Relaxed structures from a DFT study of one Ag atom on free-standing pristine monolayer 1T-HfS2

They can include metastable forms and reference structures, such as a clean host or a free molecule. Learned potentials proposed many of the starting structures, and made any amorphous part.

A slab (1 Ag, 16 Hf and 32 S atoms, net moment 1 μB), relaxed in r2SCAN+rVV10:
49
Lattice="14.5334 0 0 -7.2667 12.5863 0 0 0 17" pbc="T T F"
S 0.912 2.622 6.396
S 4.554 2.632 6.397
S 8.159 2.63 6.396
S 11.797 2.622 6.4
S -0.911 5.767 6.403
S 2.727 5.768 6.392
S 6.356 5.753 6.397
S 9.985 5.768 6.391
S -2.731 8.919 6.401
S 0.908 8.919 6.403
S 4.543 8.913 6.397
S 8.167 8.914 6.4
S -4.543 12.07 6.401
S -0.911 12.068 6.392
S 2.72 12.071 6.401
S 6.357 12.062 6.411
Hf -0.909 1.611 7.798
Hf 2.77 1.601 7.809
Hf 9.943 1.601 7.815
Hf -2.73 4.732 7.839
Hf 0.909 4.734 7.839
Hf 6.356 7.812 7.808
Hf -4.534 7.86 7.84
Hf -0.911 7.868 7.826
Hf 2.715 7.86 7.84
Hf -6.331 10.996 7.802
Hf -2.716 11.012 7.841
Hf 0.894 11.01 7.841
Hf 4.509 10.997 7.799
Hf 6.358 1.571 7.862
Hf 4.536 4.722 7.861
Hf 8.177 4.723 7.86
S 4.534 0.526 9.279
S 8.179 0.526 9.279
S 11.764 0.55 9.29
S 0.951 0.553 9.287
S -0.91 3.659 9.29
S 2.722 3.666 9.276
S 6.357 3.671 9.305
S 9.993 3.668 9.278
S -2.722 6.821 9.277
S 0.902 6.821 9.279
S 4.544 6.823 9.276
S 8.169 6.823 9.278
S 6.356 9.912 9.287
S -4.554 9.971 9.291
S -0.91 9.959 9.278
S 2.734 9.971 9.291
Ag 6.36 12.06 10.609

A slab (1 Ag, 16 Hf and 32 S atoms, net moment 1 μB), relaxed in r2SCAN+rVV10:
49
Lattice="14.5334 0 0 -7.2667 12.5863 0 0 0 17" pbc="T T F"
S 0.926 2.635 6.319
S 11.778 2.64 6.345
S 6.356 12.036 6.33
S 4.553 2.646 6.386
S 8.158 2.641 6.372
S -0.916 5.759 6.381
S 2.747 5.774 6.377
S 6.354 5.771 6.414
S 9.966 5.772 6.378
S -2.737 8.912 6.364
S 0.91 8.914 6.376
S 4.547 8.894 6.371
S 8.161 8.895 6.387
S -4.559 12.07 6.381
S -0.913 12.072 6.368
S 2.73 12.073 6.382
Hf -0.905 1.576 7.631
Hf 2.762 1.588 7.787
Hf 6.361 1.573 7.83
Hf 9.951 1.59 7.797
Hf 11.773 4.745 7.797
Hf 0.939 4.751 7.784
Hf -4.54 7.869 7.83
Hf -0.912 7.873 7.801
Hf 2.721 7.872 7.829
Hf -2.721 11.013 7.803
Hf 0.901 11.011 7.799
Hf 4.534 10.975 7.786
Hf 8.179 10.971 7.791
Hf 4.55 4.724 7.854
Hf 8.163 4.729 7.853
Hf 6.356 7.853 7.856
S 0.915 0.523 9.227
S 8.182 0.52 9.25
S 11.802 0.518 9.241
S -0.906 3.678 9.234
S -0.906 9.964 9.242
S 4.531 0.524 9.26
S 2.706 3.66 9.251
S 6.357 3.662 9.29
S 10.011 3.66 9.258
S -2.718 6.814 9.25
S 0.903 6.809 9.259
S 4.534 6.822 9.281
S 8.181 6.822 9.297
S -4.545 9.973 9.256
S 2.726 9.973 9.254
S 6.359 9.988 9.253
Ag 13.623 1.574 10.681

A slab (1 Ag, 16 Hf and 32 S atoms, net moment 1 μB), relaxed in r2SCAN+rVV10:
49
Lattice="14.5334 0 0 -7.2667 12.5863 0 0 0 17" pbc="T T F"
S 0.845 2.619 6.342
S 4.522 2.613 6.318
S -4.578 12.011 6.343
S 8.149 2.623 6.384
S 11.754 2.62 6.37
S -0.97 5.749 6.389
S 2.68 5.734 6.385
S 6.345 5.75 6.384
S 9.951 5.747 6.417
S -2.774 8.875 6.389
S 0.859 8.889 6.365
S 4.507 8.89 6.375
S 8.145 8.872 6.37
S -0.963 12.044 6.385
S 2.684 12.048 6.376
S 6.328 12.046 6.383
Hf 2.69 1.555 7.633
Hf 9.955 1.549 7.83
Hf 6.359 1.567 7.787
Hf 13.547 1.569 7.792
Hf 0.837 4.726 7.801
Hf 4.535 4.727 7.786
Hf -0.945 7.848 7.835
Hf 6.317 7.85 7.83
Hf 2.687 7.853 7.805
Hf -2.757 10.952 7.802
Hf 0.875 10.99 7.805
Hf 4.499 10.991 7.802
Hf 8.13 10.95 7.792
Hf 8.147 4.706 7.857
Hf 11.759 4.707 7.858
Hf 9.954 7.833 7.858
S 0.86 0.499 9.243
S 4.51 0.506 9.233
S 2.691 3.658 9.233
S 2.689 9.945 9.245
S 8.127 0.505 9.264
S 11.777 0.501 9.252
S -0.927 3.639 9.259
S 6.301 3.64 9.253
S 9.952 3.642 9.286
S -2.756 6.802 9.304
S 0.878 6.793 9.257
S 4.5 6.789 9.263
S 8.128 6.801 9.286
S -4.581 9.967 9.26
S -0.947 9.953 9.257
S 6.321 9.952 9.251
Ag 2.68 1.553 10.682

A slab (16 Hf and 32 S atoms), relaxed in r2SCAN+rVV10:
48
Lattice="14.5334 0 0 -7.2667 12.5863 0 0 0 17" pbc="T T F"
S 0.906 2.623 7.062
S 4.54 2.623 7.063
S 8.172 2.623 7.063
S 11.806 2.623 7.062
S -0.91 5.771 7.063
S 2.723 5.77 7.063
S 6.356 5.77 7.063
S 9.989 5.77 7.063
S -2.727 8.916 7.066
S 0.906 8.917 7.067
S 4.539 8.916 7.063
S 8.173 8.916 7.063
S -4.543 12.062 7.063
S -0.91 12.062 7.067
S 2.722 12.062 7.064
S 6.356 12.063 7.062
Hf -0.909 1.575 8.497
Hf 2.723 1.574 8.498
Hf 6.358 1.576 8.501
Hf 9.991 1.574 8.499
Hf 0.906 4.722 8.498
Hf 4.539 4.72 8.498
Hf 8.173 4.722 8.498
Hf 11.806 4.72 8.498
Hf -4.543 7.867 8.501
Hf -0.911 7.867 8.502
Hf 2.724 7.868 8.501
Hf 6.356 7.867 8.498
Hf -2.727 11.015 8.502
Hf 0.906 11.014 8.502
Hf 4.54 11.015 8.498
Hf 8.173 11.013 8.498
S 0.906 0.526 9.934
S 4.538 0.527 9.936
S 8.174 0.527 9.937
S 11.807 0.526 9.934
S -0.911 3.671 9.934
S 2.723 3.672 9.934
S 6.356 3.673 9.936
S 9.99 3.672 9.934
S -2.728 6.817 9.936
S 0.907 6.817 9.936
S 4.54 6.818 9.935
S 8.172 6.818 9.935
S -4.546 9.965 9.936
S -0.91 9.965 9.939
S 2.725 9.965 9.937
S 6.356 9.965 9.934
